Relaxed structures: amorphous SiO2/HfO2 with an oxide layer of 75% Nd and 25% W

Each slab has the added oxide between SiO2 below and HfO2 above. Learned potentials melted, quenched and relaxed it. DFT then relaxed only its middle, for up to 12 steps.

A slab (Hf24Nd6O111Si24W2), relaxed in r2SCAN:
167
Lattice="10.5 0 0 0 10.5 0 0 0 30" pbc="T T F"
O 8.393 4.509 5.202
O 8.244 7.063 5.192
O 7.973 9.884 5.277
O 0.347 5.81 5.413
O 7.394 2.097 5.544
O 5.726 4.216 5.677
O 3.001 4.612 5.706
Si 9.213 5.822 5.728
O 9.852 1.128 5.88
Si 7.237 3.66 5.981
Si 8.273 8.459 6.033
Si 8.248 0.815 6.053
O 0.649 3.451 6.124
Si 1.443 4.853 6.216
O 4.195 2.248 6.313
Si 4.308 3.884 6.4
O 9.821 8.393 6.47
Si 0.405 1.994 6.76
O 1.873 1.411 7.011
O 1.326 9.439 7.28
Si 3.43 1.327 7.401
O 9.158 5.789 7.355
O 7.431 8.527 7.449
O 3.8 10.243 7.505
O 7.784 0.582 7.606
O 7.485 3.846 7.593
O 1.698 5.361 7.747
Si 0.031 8.687 7.873
O 4.382 4.26 8.004
O 3.086 7.684 8.068
Si 2.68 9.255 8.128
O 10.147 2.132 8.156
Si 8.338 4.94 8.451
Si 7.905 9.722 8.487
Si 1.965 6.646 8.686
O 0.535 7.417 8.743
O 9.495 9.501 8.817
O 3.798 1.893 8.873
Si 4.594 3.203 9.315
Si 10.388 2.947 9.515
O 9.35 4.18 9.478
O 7.518 5.848 9.55
O 2.339 9.693 9.629
O 1.405 3.468 9.673
O 6.952 10.207 9.726
O 5.976 2.451 9.835
O 2.33 6.016 10.116
Si 6.377 1.007 10.591
O 3.836 3.923 10.554
Si 2.293 4.467 10.625
O 10.096 1.857 10.686
O 8.689 8.006 10.766
Si 7.899 6.571 10.944
O 5.134 0.43 11.459
Nd 1.441 10.277 11.504
O 7.59 1.485 11.567
Si 9.117 1.712 12.011
O 9.089 6.073 12.044
O 6.633 6.757 11.959
O 1.595 4.454 12.05
Si 9.483 7.731 12.217
O 0.5 8.2 12.416
O 9.74 0.338 12.679
O 3.224 9.489 12.746
Si 4.721 10.199 12.897
O 9.335 2.986 12.962
O 1.336 1.555 13.148
O 5.768 8.952 13.132
Si 6.811 7.759 13.304
O 8.413 8.31 13.315
Hf 0.945 3.502 13.65
O 4.757 0.753 14.072
Nd 7.673 4.632 14.303
Nd 2.121 7.92 14.296
W 0.14 0.64 14.47
O 2.615 4.015 14.514
O 5.236 4.37 14.531
O 10.32 4.877 14.598
O 6.81 6.937 14.667
O 1.349 9.951 14.977
Si 3.822 4.839 15.195
O 9.134 10.491 15.152
O 0.21 2.144 15.427
O 7.384 2.752 15.357
O 3.533 6.428 15.445
O 0.121 7.369 15.356
Nd 5.193 2.206 15.726
Si 10.356 5.842 15.892
Nd 8.432 8.348 16.183
O 6.561 9.986 16.181
O 8.745 5.829 16.285
O 3.879 4.284 16.742
Nd 8.557 1.705 17.031
O 0.797 5.485 17.13
O 4.103 0.313 17.218
O 4.941 7.971 17.293
W 5.423 9.677 17.5
O 8.93 9.997 17.672
O 6.29 2.085 17.818
O 6.161 4.961 17.839
Hf 4.397 5.951 17.823
O 9.226 3.628 18.011
Hf 8.077 5.334 18.23
O 7.745 7.36 18.325
O 1.144 0.538 18.548
O 0.2 7.891 18.538
O 2.845 6.891 18.751
Hf 0.909 6.12 19.026
O 6.399 9.878 19.018
Hf 10.235 9.684 19.091
Hf 5.682 3.27 19.301
O 4.12 4.69 19.521
O 3.69 2.251 19.748
O 1.014 4.083 19.732
O 9.502 5.651 19.714
O 8.826 1.517 19.786
O 5.381 7.002 19.831
O 7.475 4.104 19.862
Hf 2.443 0.613 19.973
Hf 9.475 3.472 20.064
O 3.585 9.447 20.054
Hf 7.264 7.798 20.266
Hf 3.65 7.586 20.525
O 8.71 9.315 20.493
Hf 7.314 0.401 20.582
Hf 2.708 3.748 20.744
O 6.117 2.028 20.847
O 1.006 9.709 20.784
O 2.075 6.133 21.079
O 1.602 2.035 21.245
O 6.288 9.148 21.381
O 7.536 6.63 21.876
O 9.548 3.51 22.223
O 10.038 7.489 22.248
O 4.35 3.956 22.497
O 6.981 0.575 22.606
O 9.688 0.679 22.635
O 6.878 4.021 22.616
O 4.417 7.426 22.621
Hf 0.275 9.486 22.571
O 4.367 0.577 22.657
O 1.596 4.049 22.84
Hf 0.926 6.045 22.823
Hf 5.858 2.303 22.993
Hf 5.964 5.836 23.023
Hf 0.525 2.247 23.1
O 1.668 0.39 23.165
Hf 5.764 9.515 23.336
O 1.689 7.994 23.37
Hf 8.539 7.258 23.694
O 6.563 7.784 23.825
Hf 8.45 3.949 24.018
O 9.842 5.682 24.03
Hf 3.144 4.052 24.142
O 9.278 9.157 24.133
Hf 8.318 0.636 24.171
Hf 3.243 0.772 24.304
Hf 3.384 7.398 24.279
O 4.491 2.373 24.533
O 7.211 2.388 24.501
O 7.412 5.623 24.52
O 4.569 5.664 24.542
O 2.114 5.807 24.584
O 9.687 2.306 24.652
O 2.013 2.382 24.705
O 3.945 9.353 24.728
O 6.702 10.193 24.911

A slab (Hf24Nd6O111Si24W2), relaxed in r2SCAN:
167
Lattice="10.5 0 0 0 10.5 0 0 0 30" pbc="T T F"
O 4.413 2.258 5.372
O 3.94 5.146 5.422
O 2.058 3.404 5.561
O 4.41 7.723 5.676
O 2.868 0.084 5.833
O 1.858 6.798 5.831
O 5.436 10.142 5.763
Si 3.628 3.621 5.906
O 9.622 7.086 5.88
O 7.02 7.79 6.038
Si 4.308 0.776 6.12
O 0.536 1.276 6.069
Si 3.434 6.524 6.158
Si 5.616 8.594 6.327
O 0.703 9.109 6.25
O 10.113 3.799 6.401
Si 0.883 2.815 6.49
O 7.891 5.193 6.511
Si 0.564 7.515 6.508
Si 8.194 6.815 6.631
Si 1.424 10.497 6.569
O 8.135 2.381 7.223
Si 8.693 3.921 7.175
O 3.928 3.719 7.495
O 4.317 1.161 7.712
O 3.536 6.479 7.768
O 5.439 8.671 7.944
O 1.507 2.741 8.006
O 0.491 7.145 8.104
O 1.609 0.13 8.191
O 6.822 0.281 8.24
O 8.406 7.182 8.212
Si 4.563 2.6 8.449
Si 7.302 1.797 8.507
O 6.127 2.892 8.547
O 8.848 4.271 8.735
Si 1.221 1.483 8.993
Si 6.03 9.64 9.094
Si 9.74 7.282 9.15
O 10.261 0.862 9.327
Si 3.52 6.239 9.389
O 7.944 1.721 9.949
O 2.61 4.955 9.927
O 5.025 5.944 9.903
O 9.907 8.74 9.923
O 4.517 9.888 9.934
O 4.049 2.732 9.956
O 2.974 7.657 10.05
O 6.993 9.055 10.242
Si 8.886 4.734 10.275
O 9.79 6.105 10.264
O 1.683 2.199 10.381
Si 0.003 10.154 10.427
Si 2.779 3.483 10.663
O 7.408 5.127 10.697
Si 3.219 9.144 10.661
O 1.655 9.938 10.769
O 9.451 3.444 11.118
Si 5.974 5.669 11.217
Si 8.753 1.967 11.309
O 9.789 0.626 11.621
Si 6.998 8.526 11.809
O 6.213 7.134 11.888
O 2.749 3.419 12.24
O 5.39 4.627 12.245
O 3.556 9.075 12.255
O 7.674 1.859 12.481
O 8.455 8.57 12.462
O 6.122 9.637 12.694
Nd 1.723 1.525 13.04
O 9.669 5.485 13.286
Si 4.595 9.763 13.337
O 4.173 0.843 13.453
Nd 5.764 2.832 13.501
O 10.369 2.816 13.726
O 0.136 10.037 13.863
Nd 8.205 0.038 13.95
Nd 10.059 7.638 14.145
O 7.878 3.659 14.546
W 9.594 4.218 14.566
O 3.799 3.296 14.777
O 4.559 9.15 14.82
O 1.158 4.732 14.98
O 8.377 8.62 15.227
O 1.761 0.884 15.343
Si 0.367 0.01 15.435
O 6.623 1.342 15.352
W 2.816 4.556 15.575
O 3.447 6.218 15.561
O 6.164 6.615 15.73
O 9.491 0.829 15.782
O 9.295 6.065 15.77
Nd 3.914 0.441 16.244
O 0.529 9.083 16.206
O 9.691 3.512 16.383
Hf 7.966 2.319 16.519
Hf 7.771 7.25 16.484
Hf 4.664 7.516 16.73
O 3.222 8.928 17.092
O 2.784 3.912 17.208
O 6.979 3.821 17.259
O 6.249 8.725 17.379
Hf 1.375 9.118 18.14
O 4.726 6.054 18.16
O 7.991 1.162 18.26
O 1.425 0.519 18.396
O 4.887 0.805 18.42
Nd 9.931 4.787 18.369
O 8.062 6.392 18.358
O 1.508 5.74 18.627
Hf 6.637 10.258 18.743
Hf 6.525 4.932 18.927
Hf 3.282 4.802 19.127
O 10.35 8.072 19.122
O 10.337 2.831 19.458
O 5.08 3.747 19.597
O 2.425 8.458 19.647
O 8.004 3.805 19.699
O 2.741 2.97 19.778
O 7.548 9.019 19.891
Hf 1.284 1.551 20.107
Hf 4.562 1.855 20.186
Hf 8.545 1.989 20.193
Hf 8.383 7.295 20.25
Hf 1.321 7.008 20.271
O 6.543 1.002 20.516
O 6.803 6.075 20.608
O 3.079 0.657 20.74
O 10.027 0.66 20.734
O 2.964 5.817 20.744
O 9.99 5.992 20.668
O 1.317 1.935 22.345
O 4.818 1.933 22.343
O 8.319 1.933 22.343
O 4.816 7.184 22.347
O 1.317 7.186 22.353
O 8.322 7.183 22.35
O 1.319 4.66 22.545
O 4.818 4.659 22.544
O 8.321 4.658 22.543
O 1.32 9.908 22.542
O 4.82 9.907 22.54
O 8.323 9.906 22.542
Hf 3.07 0.522 22.828
Hf 6.572 0.521 22.827
Hf 10.071 0.522 22.829
Hf 3.069 5.774 22.836
Hf 6.57 5.772 22.834
Hf 10.07 5.774 22.837
Hf 1.318 3.186 23.931
Hf 4.819 3.184 23.929
Hf 8.32 3.184 23.929
Hf 1.32 8.439 23.935
Hf 4.82 8.437 23.931
Hf 8.322 8.436 23.933
O 3.071 1.891 24.299
O 6.569 1.892 24.297
O 10.067 1.89 24.302
O 3.075 7.143 24.307
O 6.567 7.144 24.302
O 10.068 7.141 24.311
O 3.068 4.332 24.359
O 6.569 4.332 24.357
O 10.069 4.331 24.359
O 3.069 9.585 24.355
O 6.571 9.584 24.354
O 10.072 9.583 24.358

A slab (Hf24Nd6O111Si24W2), relaxed in r2SCAN:
167
Lattice="10.5 0 0 0 10.5 0 0 0 30" pbc="T T F"
O 0.461 9.756 5.268
O 0.655 1.933 5.373
O 9.621 7.134 5.463
O 3.019 0.403 5.7
O 9.746 4.379 5.767
Si 1.363 0.512 5.877
Si 9.87 8.713 5.961
O 8.379 9.39 5.951
Si 10.28 2.947 6.358
Si 9.252 5.818 6.411
O 5.738 10.232 6.38
O 7.651 5.815 6.816
O 3.642 8.702 6.819
Si 4.124 10.233 6.758
O 8.962 2.128 6.896
O 4.944 6.432 6.894
Si 7.14 9.61 7.008
O 2.16 6.698 7.357
O 0.056 8.493 7.414
O 1.25 0.537 7.493
Si 3.674 7.267 7.529
Si 6.43 6.566 7.609
O 0.745 3.134 7.673
O 6.796 8.162 7.672
O 10.139 5.967 7.767
Si 0.728 7.141 8.009
O 7.773 0.113 8.122
O 4.055 0.388 8.251
Si 8.644 1.46 8.348
Si 0.999 1.764 8.53
O 6.143 5.999 9.13
O 3.961 7.389 9.124
O 10.075 1.274 9.156
O 7.85 2.462 9.341
O 2.271 2.041 9.447
Si 3.54 1.013 9.644
O 0.849 7.197 9.637
Si 5.276 7.043 10.034
O 4.734 1.889 10.241
O 6.236 8.329 10.344
O 8.906 7.835 10.56
O 2.876 10.352 10.582
Si 7.779 2.759 10.948
Si 10.482 7.652 10.955
O 6.654 3.908 11.215
Si 7.554 8.352 11.292
O 0.591 9.107 11.345
O 9.344 2.889 11.512
O 4.872 6.451 11.476
Si 1.692 10.228 11.686
O 6.988 1.625 11.801
O 0.931 1.145 11.874
W 5.23 2.624 11.945
O 3.864 3.839 11.924
O 7.799 9.822 11.854
O 0.103 6.575 12.162
Nd 1.954 4.98 12.343
O 7.182 7.294 12.524
Si 10.238 2.019 12.561
O 4.479 1.248 12.764
Si 5.603 6.9 12.883
O 2.421 9.726 13.062
O 2.68 6.884 13.153
Si 8.052 10.426 13.35
O 9.285 1.037 13.401
O 0.622 3.143 13.445
O 4.846 8.179 13.489
O 5.845 3.149 13.786
O 5.654 5.713 13.953
O 8.15 4.794 14.081
O 8.622 9.085 14.118
W 2.982 8.351 14.163
O 6.913 0.389 14.413
Si 6.619 4.459 14.389
Nd 9.184 6.877 14.367
O 2.147 4.713 14.793
Si 1.372 3.149 14.996
Nd 4.697 1.184 15.079
O 2.52 2.083 15.096
O 1.427 8.211 15.129
O 3.861 9.456 15.42
O 3.624 6.958 15.694
O 6.486 4.22 16.006
Si 2.727 5.655 16.036
O 0.231 3.338 16.076
Nd 7.793 9.74 16.283
O 9.576 8.316 16.351
O 8.5 6.014 16.57
O 1.457 6.182 16.921
O 6.225 7.555 16.856
O 4.951 2.221 17.117
Nd 8.751 3.647 17.093
O 5.631 10.249 17.061
O 3.451 4.792 17.217
Hf 0.764 8.203 17.167
Hf 4.437 8.598 17.214
O 8.624 1.009 17.448
Si 7.415 6.657 17.59
O 2.415 9.442 17.58
Hf 5.347 4.044 17.672
O 6.859 5.363 18.431
O 6.846 2.699 18.615
Hf 5.594 0.961 18.729
O 3.691 7.156 18.686
O 7.955 7.757 18.664
O 0.109 9.574 18.752
O 0.589 7.041 18.921
O 3.579 1.492 19.044
O 0.448 1.594 18.997
Hf 2.201 5.833 18.953
Hf 1.996 0.237 19.106
O 4.533 9.55 19.23
Hf 9.116 0.513 19.308
O 9.444 4.037 19.36
O 7.151 10.288 19.528
O 4.73 4.282 19.646
O 1.961 4.121 19.953
Hf 0.29 2.994 20.414
Nd 7.295 3.913 20.416
Hf 3.692 2.853 20.53
Hf 0.221 8.25 20.495
Hf 3.824 8.174 20.471
Hf 7.498 8.416 20.471
O 2.055 9.395 20.557
O 9.191 9.56 20.802
O 5.466 1.87 20.88
O 9.061 1.882 20.9
O 2.194 6.833 20.89
O 5.666 7.403 20.937
O 1.981 1.726 21.028
O 9.046 7.039 21.014
O 0.318 2.998 22.613
O 3.815 3 22.61
O 7.317 3.001 22.611
O 3.818 8.25 22.608
O 0.321 8.251 22.607
O 7.321 8.252 22.608
O 0.317 0.472 22.807
O 3.817 0.473 22.803
O 7.32 0.475 22.805
O 0.315 5.723 22.807
O 3.818 5.723 22.806
O 7.316 5.723 22.805
Hf 2.067 1.587 23.095
Hf 5.569 1.588 23.093
Hf 9.069 1.588 23.096
Hf 2.067 6.837 23.091
Hf 5.567 6.838 23.092
Hf 9.065 6.837 23.093
Hf 0.316 4.251 24.197
Hf 3.817 4.25 24.195
Hf 7.315 4.251 24.195
Hf 0.318 9.498 24.194
Hf 3.817 9.501 24.193
Hf 7.318 9.502 24.193
O 2.068 0.146 24.621
O 5.567 0.147 24.617
O 9.067 0.148 24.622
O 2.067 2.955 24.568
O 5.567 2.954 24.565
O 9.069 2.956 24.568
O 2.067 5.396 24.618
O 5.567 5.397 24.62
O 9.064 5.397 24.621
O 2.067 8.205 24.562
O 5.57 8.207 24.563
O 9.068 8.206 24.564

A slab (Hf24Nd6O111Si24W2), relaxed in r2SCAN:
167
Lattice="10.5 0 0 0 10.5 0 0 0 30" pbc="T T F"
O 3.448 8.718 5.311
O 6.03 9.548 5.441
O 0.634 7.739 5.465
O 8.596 8.468 5.799
O 4.009 0.845 5.907
Si 2.166 7.961 6.037
Si 4.506 9.771 6.022
O 7.993 0.663 6.072
O 9.42 3.087 6.191
Si 7.485 9.611 6.213
O 9.349 5.873 6.282
O 2.666 6.396 6.263
O 3.148 3.468 6.374
Si 9.773 7.464 6.355
O 10.472 0.589 6.457
Si 9.185 1.55 6.75
Si 3.411 1.947 6.97
Si 9.834 4.478 6.996
Si 2.521 4.906 6.971
O 0.948 4.583 7.145
O 1.863 9.152 7.151
Si 1.078 0.036 7.512
O 2.069 1.305 7.628
O 4.611 9.432 7.62
O 7.209 9.273 7.776
O 10.144 7.732 7.932
O 4.399 2.02 8.267
O 3.348 5.159 8.328
O 8.902 1.745 8.35
O 9.188 4.302 8.484
Si 5.838 8.989 8.574
O 0.243 10.16 8.852
O 5.655 7.423 8.963
Si 10.215 8.681 9.236
Si 9.433 2.945 9.348
O 0.535 2.844 9.565
Si 4.189 2.052 9.878
Si 3.169 4.984 9.901
O 5.868 9.8 9.979
O 3.097 3.289 10.14
O 8.887 9.093 10.103
O 0.668 7.854 10.2
Si 5.798 6.529 10.338
O 1.693 5.06 10.54
O 5.505 2.569 10.648
O 4.413 5.685 10.555
O 3.469 0.845 10.689
O 8.783 2.987 10.839
Si 1.414 3.422 10.812
O 7.09 5.734 10.752
Si 5.946 9.225 11.5
O 5.696 7.634 11.571
Si 8.93 9.67 11.618
Si 0.761 7.766 11.812
O 9.298 0.706 12.023
O 7.409 9.504 12.133
O 1.204 2.749 12.166
O 2.259 8.057 12.188
Si 3.665 0.537 12.308
Si 8.693 2.201 12.262
Si 5.666 2.757 12.287
O 0.135 6.388 12.345
O 10.133 8.917 12.415
O 4.76 9.821 12.373
O 7.12 2.115 12.629
O 4.51 1.799 12.939
O 5.524 4.215 12.887
Nd 7.095 6.017 13.108
O 2.533 0.158 13.352
O 9.344 2.697 13.678
Si 0.038 6.167 13.982
O 0.713 4.697 14.241
Nd 3.008 8.2 14.233
O 8.963 6.135 14.277
O 4.575 6.294 14.259
O 6.713 8.053 14.271
Nd 10.333 0.214 14.688
O 0.95 7.277 14.718
Si 10.48 3.377 14.769
O 3.557 3.513 14.84
O 7.586 0.164 15.096
O 0.98 2.134 15.058
W 4.805 4.721 15.092
O 4.685 9.857 15.077
O 6.568 4.279 15.201
W 6.373 9.354 15.39
Nd 3.229 1.29 15.472
O 1.668 9.758 15.683
O 9.558 3.789 16.038
Nd 7.521 2.373 16.326
O 9.533 0.976 16.669
O 5.239 1.643 16.7
O 4.521 5.13 16.813
O 3.757 8.028 16.999
O 6.462 8.633 16.996
Hf 2.181 9.068 17.447
O 3.105 0.371 17.784
Nd 9.968 4.747 18.157
O 1.074 7.336 18.329
O 8.6 2.877 18.354
O 0.771 2.78 18.521
Hf 9.833 1.246 18.625
O 6.143 3.126 18.552
O 6.244 6.479 18.565
O 8.901 6.782 18.588
Hf 5.02 8.131 18.609
O 8.575 9.938 18.624
Hf 4.723 1.451 18.679
O 0.703 10.041 18.66
Hf 4.986 4.824 18.791
O 5.636 10.126 18.85
O 3.555 3.401 18.953
Hf 9.801 8.433 19.131
O 3.793 6.319 19.435
O 3.13 8.734 19.541
Hf 1.959 2.989 20.076
Hf 7.445 3.043 20.143
Hf 2.023 6.816 20.058
O 8.575 4.764 20.184
Hf 7.507 6.521 20.16
Hf 7.225 10.11 20.169
Hf 2.046 10.291 20.249
O 3.266 1.313 20.283
O 8.512 1.292 20.3
O 1.167 4.951 20.286
O 0.69 1.343 20.625
O 5.986 1.431 20.579
O 6.001 4.819 20.619
O 5.966 8.259 20.554
O 8.494 8.34 20.62
O 0.752 8.397 20.685
O 1.899 3.121 22.27
O 7.148 3.111 22.271
O 1.901 6.609 22.265
O 7.15 6.613 22.268
O 1.9 10.112 22.27
O 7.151 10.107 22.271
O 4.623 3.111 22.464
O 9.871 3.115 22.462
O 4.625 6.61 22.461
O 9.874 6.613 22.458
O 4.625 10.11 22.462
O 9.876 10.116 22.464
Hf 0.492 8.362 22.749
Hf 0.489 1.366 22.754
Hf 5.74 1.36 22.755
Hf 0.492 4.864 22.752
Hf 5.74 4.862 22.754
Hf 5.743 8.36 22.755
Hf 3.156 6.61 23.85
Hf 3.155 3.112 23.853
Hf 8.405 3.113 23.855
Hf 8.408 6.611 23.852
Hf 3.156 10.109 23.852
Hf 8.406 10.11 23.853
O 1.862 1.368 24.224
O 7.112 1.361 24.224
O 1.863 4.868 24.227
O 7.115 4.865 24.224
O 1.864 8.361 24.221
O 7.115 8.362 24.228
O 4.302 1.359 24.277
O 9.553 1.364 24.28
O 4.305 4.861 24.278
O 9.556 4.863 24.277
O 4.305 8.36 24.278
O 9.556 8.361 24.274

A slab (Hf24Nd6O111Si24W2), relaxed in r2SCAN:
167
Lattice="10.5 0 0 0 10.5 0 0 0 30" pbc="T T F"
O 0.962 0.732 5.431
O 6.463 9.793 5.377
O 8.982 10.395 5.438
O 8.366 7.775 5.615
O 3.79 0.089 5.659
O 9.45 2.54 5.679
O 7.145 3.904 5.758
Si 9.97 1.032 6.038
O 9.337 5.275 5.988
Si 7.912 9.303 5.956
O 4.889 5.607 6.061
O 4.597 8.189 6.106
Si 5.062 9.721 6.215
Si 2.286 0.317 6.295
O 4.737 3.018 6.301
Si 8.681 3.822 6.326
Si 5.747 4.28 6.493
Si 9.066 6.73 6.67
Si 4.341 6.861 6.966
O 0.046 7.358 7
O 1.889 9.407 7.007
O 2.49 1.681 7.168
O 2.732 6.909 7.312
Si 3.699 2.698 7.491
Si 1.471 7.931 7.564
O 7.829 9.237 7.59
O 9.979 0.842 7.654
O 5.452 10.163 7.755
O 8.748 3.639 7.946
O 8.011 6.479 7.93
O 3.157 4.156 8.031
O 6.177 4.528 8.044
O 5.326 6.929 8.276
Si 6.807 9.943 8.645
O 4.516 2.015 8.71
O 0.675 4.201 8.67
Si 6.609 5.971 8.65
Si 9.388 0.683 9.141
O 7.749 0.662 9.2
Si 9.742 3.604 9.202
O 1.121 8.092 9.153
Si 2.164 4.292 9.304
O 9.941 2.078 9.814
O 6.334 8.981 9.826
O 10.083 10.039 10.025
Si 4.203 2.702 10.199
O 2.514 2.901 10.175
O 2.531 5.559 10.225
O 7.048 6.021 10.191
O 9.239 7.57 10.415
Si 0.112 8.482 10.386
O 9.13 4.329 10.471
O 4.688 4.222 10.581
O 4.651 7.07 10.873
Si 5.694 8.284 11.145
O 4.688 1.566 11.213
Si 3.911 5.615 11.169
Si 8.067 6.805 11.231
O 0.802 8.476 11.801
Nd 0.917 1.724 11.944
O 2.617 0.081 12.023
O 7.005 7.801 11.982
O 5.043 9.493 11.997
Si 8.717 4.19 12.07
Si 4.176 0.358 12.171
O 7.254 3.513 12.343
O 8.621 5.797 12.37
O 3.653 5.559 12.72
O 9.833 3.292 12.8
O 2.381 2.817 13.195
O 4.529 0.81 13.691
O 0.324 0.626 13.81
Nd 1.583 9.214 13.758
Si 6.857 3.129 13.911
O 7.328 1.627 14.317
O 5.32 3.512 14.288
Hf 3.606 2.454 14.542
O 10.257 7.91 14.638
O 3.78 8.374 14.561
O 7.808 4.112 14.814
Nd 3.991 6.137 14.851
Nd 9.536 2.238 14.961
O 7.359 8.061 14.998
Nd 5.569 9.685 15.008
O 0.444 4.219 15.615
W 8.942 7.948 15.798
O 2.896 1.067 15.865
O 3.181 3.935 15.926
O 2.059 6.287 16.289
O 9.141 9.435 16.728
W 1.688 4.624 16.77
O 5.309 6.089 16.776
Nd 7.361 4.74 16.93
O 9.011 6.467 16.873
O 8.852 2.876 17.072
O 5.368 9.947 17.16
Si 2.1 1.069 17.261
O 0.962 10.435 17.37
O 1.274 2.494 17.459
O 0.582 4.801 18.37
O 3.153 0.815 18.539
O 3.092 4.835 18.511
Hf 4.569 6.289 18.618
Hf 9.944 2.933 18.702
O 3.369 8.079 18.701
Hf 10.17 9.694 18.723
O 0.703 7.891 18.774
O 8.692 4.621 18.945
O 8.72 8.114 18.906
Hf 4.727 9.627 18.929
O 9.213 1.014 18.951
O 6.092 5.173 19.191
Hf 9.888 6.388 19.21
O 5.776 7.833 19.371
O 6.497 2.589 19.967
O 6.397 10.146 20.011
O 1.058 2.73 20.102
O 1.068 9.998 20.195
Hf 2.215 4.52 20.305
Hf 2.113 8.032 20.272
Hf 7.735 1.109 20.362
Hf 2.34 1.169 20.408
Hf 7.337 4.306 20.417
Hf 7.44 8.289 20.374
O 0.892 6.186 20.581
O 3.497 6.291 20.734
O 8.905 2.87 20.815
O 8.508 6.39 20.803
O 3.563 9.845 20.795
O 3.457 2.878 20.869
O 8.811 9.794 20.866
O 2.346 1.088 22.476
O 7.599 1.094 22.462
O 2.346 4.577 22.483
O 7.599 4.59 22.462
O 2.349 8.076 22.475
O 7.601 8.088 22.459
O 4.869 1.09 22.659
O 10.123 1.09 22.671
O 4.871 4.588 22.665
O 10.124 4.588 22.674
O 4.872 8.086 22.655
O 10.127 8.09 22.666
Hf 9.009 6.34 22.95
Hf 3.751 2.838 22.961
Hf 9.008 2.84 22.953
Hf 3.754 6.336 22.96
Hf 3.756 9.836 22.953
Hf 9.011 9.84 22.951
Hf 6.34 1.09 24.044
Hf 6.343 4.59 24.047
Hf 6.342 8.089 24.042
Hf 1.091 1.086 24.062
Hf 1.089 4.585 24.067
Hf 1.091 8.085 24.06
O 2.382 2.83 24.44
O 7.63 2.843 24.419
O 2.381 6.334 24.435
O 7.631 6.343 24.414
O 2.383 9.831 24.423
O 7.63 9.84 24.412
O 5.191 2.839 24.481
O 10.439 2.837 24.491
O 5.191 6.343 24.481
O 10.439 6.34 24.487
O 5.191 9.84 24.474
O 10.44 9.837 24.488
